Tetragonal Ca2CdAl7 from first principles

Ca2CdAl7 was built from Ca2AgAl7 (P4mm; itself a constructed crystal) by replacing Ag by Cd.

How was it computed?
We optimised the atoms and lattice with plane-wave r2SCAN, keeping the symmetry. For comparison we relaxed it with PBEsol and the machine-learned potential PET-OMAD-S.

Computing times, on virtual CPUs of a shared AMD EPYC server
Method | k-points | One run
r2SCAN | 7×7×3 | 24 s on 1 CPU
PBEsol | 7×7×3 | 20 s on 1 CPU
r2SCAN+SOC | 7×7×3 | 65 s on 1 CPU
HSE06 | 7×7×3 | 38 s on 4 CPUs
PET-OMAD-S | n/a | under 1 s on 1 CPU
One run is the wall time to compute the 10-atom cell from scratch, at fixed geometry with those k-points, plus any analysis of its bands, orbitals and charges, which differs between methods.

The resistivity is only the part that phonons cause in a perfect, ordered crystal, by the Boltzmann equation with harmonic phonons and no thermal expansion. In tests, half of 74 compounds measured 1.1 to 2 times r2SCAN's value, or 1.2 to 2.1 times PBEsol's, in part from their defects. A quarter measured more, carbides often several times as much, and a few about a third less than was computed. The mean over directions is the inverse of the mean conductivity, and is near a polycrystal's value.

Where are the atoms?
The crystal is tetragonal (P4mm). Its primitive cell in extended XYZ format, in Å:
10
Lattice="4.2991 0 0 0 4.2991 0 0 0 11.5053" pbc="T T T"
Al 0 0 7.065
Al 2.15 2.15 1.215
Al 2.15 2.15 10.167
Al 2.15 0 2.765
Al 0 2.15 2.765
Al 2.15 0 8.622
Al 0 2.15 8.622
Ca 0 0 11.442
Ca 2.15 2.15 5.827
Cd 0 0 4.461

What is known of its stability?
At 0 K, r2SCAN finds no imaginary vibration in a supercell of 180 atoms.

What does the calculation predict?
Formation energy (eV/atom): r2SCAN gives −0.237, PBEsol gives −0.200, PET-OMAD-S gives −0.188
Volume per atom (Å³): r2SCAN gives 21.26, PBEsol gives 20.93, PET-OMAD-S gives 20.98
Resistivity from phonons at 300 K (mean over directions), in μΩ cm: r2SCAN gives 22.1, PBEsol gives 22.0
Bulk modulus (GPa): PBEsol gives 59, PET-OMAD-S gives 56

It has no band gap in r2SCAN. It has none in HSE06 either.